Relaxed structures: Fm-3m Cu(100) on Pnma Ca2Sn(001)

6 cells of Cu(100) on 1 of Ca2Sn(001), with [011] along [010]; the film is strained by +4.4% and −0.1% in the plane and −3.2% along its normal. The learned potential PET-MAD placed the film on the substrate, for up to three pairs of terminations. DFT then relaxed up to 6 Å on each side of the interface, with the rest of the substrate held and the rest of the film rigid, and the same atoms of each slab alone.

The interface (20 Ca, 42 Cu and 10 Sn atoms), relaxed in r2SCAN+rVV10:
72
Lattice="5.0405 0 0 0 7.9072 0 0 0 48" pbc="T T F"
Ca 3.78 3.78 6.978
Sn 1.26 2.051 7.543
Ca 1.252 6.814 7.675
Ca 3.779 1.148 9.14
Sn 3.775 5.927 9.443
Ca 1.26 3.787 10.225
Ca 1.263 7.76 11.433
Sn 3.78 1.98 12.177
Ca 3.78 5.196 12.542
Ca 1.26 2.712 13.895
Sn 1.26 5.927 14.26
Ca 3.78 0.179 14.97
Ca 3.78 4.132 16.233
Sn 1.26 1.973 16.943
Ca 1.26 6.665 17.308
Ca 3.78 1.242 18.661
Sn 3.78 5.934 19.026
Ca 1.26 3.775 19.735
Ca 1.26 7.728 20.999
Sn 3.78 1.98 21.709
Ca 3.78 5.196 22.073
Ca 1.26 2.712 23.427
Sn 1.26 5.927 23.792
Ca 3.78 0.175 24.49
Ca 3.78 4.079 25.693
Sn 1.259 1.809 26.321
Ca 1.26 6.702 26.997
Ca 3.78 1.099 28.392
Ca 1.259 3.654 28.743
Sn 3.78 5.766 28.715
Cu 2.519 7.306 30.703
Cu 5.039 7.307 30.703
Cu 0.005 2.019 30.914
Cu 2.513 2.02 30.914
Cu 2.554 4.72 30.923
Cu 5.005 4.72 30.923
Cu 1.259 0.647 32.511
Cu 3.779 0.673 32.54
Cu 1.259 3.396 32.556
Cu 3.779 3.352 32.589
Cu 1.259 6.038 32.557
Cu 3.779 6.065 32.588
Cu 0.01 2.028 34.265
Cu 2.507 2.028 34.265
Cu 2.524 4.691 34.284
Cu 5.035 4.691 34.284
Cu 0.002 7.328 34.306
Cu 2.515 7.328 34.306
Cu 1.259 0.73 36.023
Cu 3.779 0.73 36.023
Cu 1.259 3.366 36.023
Cu 3.779 3.366 36.023
Cu 1.259 6.001 36.023
Cu 3.779 6.001 36.023
Cu 2.519 2.048 37.719
Cu 5.04 2.048 37.719
Cu 2.519 4.684 37.719
Cu 5.04 4.684 37.719
Cu 2.519 7.319 37.719
Cu 5.04 7.319 37.719
Cu 1.258 0.728 39.447
Cu 3.778 0.728 39.447
Cu 1.258 3.364 39.447
Cu 3.778 3.364 39.447
Cu 1.258 6 39.447
Cu 3.778 6 39.447
Cu 2.519 2.046 41.11
Cu 5.04 2.046 41.11
Cu 2.519 4.682 41.11
Cu 5.04 4.682 41.11
Cu 2.519 7.318 41.11
Cu 5.04 7.318 41.11

The slab of Pnma Ca2Sn(001) alone (20 Ca and 10 Sn atoms), relaxed in r2SCAN+rVV10:
30
Lattice="5.0405 0 0 0 7.9072 0 0 0 35.84" pbc="T T F"
Ca 3.78 3.78 6.915
Sn 1.26 2.051 7.48
Ca 1.252 6.814 7.611
Ca 3.779 1.148 9.076
Sn 3.775 5.927 9.38
Ca 1.26 3.787 10.161
Ca 1.263 7.76 11.369
Sn 3.78 1.98 12.114
Ca 3.78 5.196 12.479
Ca 1.26 2.712 13.832
Sn 1.26 5.927 14.197
Ca 3.78 0.179 14.906
Ca 3.78 4.132 16.17
Sn 1.26 1.973 16.879
Ca 1.26 6.665 17.244
Ca 3.78 1.242 18.597
Sn 3.78 5.934 18.962
Ca 1.26 3.775 19.672
Ca 1.26 7.728 20.936
Sn 3.78 1.98 21.645
Ca 3.78 5.196 22.01
Ca 1.26 2.712 23.363
Sn 1.26 5.927 23.728
Ca 3.781 0.151 24.434
Ca 3.78 4.134 25.683
Sn 1.26 2.01 26.474
Ca 1.26 6.763 26.749
Ca 3.78 1.118 28.209
Sn 3.78 5.865 28.381
Ca 1.259 4.158 28.932

The strained slab of Fm-3m Cu(100) alone (42 Cu atoms), relaxed in r2SCAN+rVV10:
42
Lattice="5.0405 0 0 0 7.9072 0 0 0 24" pbc="T T F"
Cu 2.519 2.051 6.878
Cu 5.039 2.052 6.878
Cu 2.518 4.689 6.878
Cu 5.039 4.689 6.878
Cu 2.519 7.323 6.878
Cu 5.039 7.324 6.878
Cu 1.259 0.734 8.535
Cu 3.779 0.734 8.535
Cu 1.258 3.37 8.534
Cu 3.779 3.37 8.534
Cu 1.258 6.006 8.535
Cu 3.779 6.006 8.535
Cu 2.519 2.053 10.264
Cu 5.039 2.053 10.264
Cu 2.518 4.688 10.264
Cu 5.039 4.688 10.264
Cu 2.518 7.324 10.264
Cu 5.039 7.324 10.264
Cu 1.258 0.735 12.002
Cu 3.779 0.735 12.002
Cu 1.258 3.37 12.002
Cu 3.779 3.37 12.002
Cu 1.258 6.006 12.002
Cu 3.779 6.006 12.002
Cu 2.519 2.053 13.697
Cu 5.039 2.053 13.697
Cu 2.519 4.689 13.697
Cu 5.039 4.689 13.697
Cu 2.519 7.324 13.697
Cu 5.039 7.324 13.697
Cu 1.258 0.733 15.425
Cu 3.778 0.733 15.425
Cu 1.258 3.369 15.425
Cu 3.778 3.369 15.425
Cu 1.258 6.004 15.425
Cu 3.778 6.004 15.425
Cu 2.519 2.051 17.088
Cu 5.039 2.051 17.088
Cu 2.519 4.687 17.088
Cu 5.039 4.687 17.088
Cu 2.519 7.323 17.088
Cu 5.039 7.323 17.088
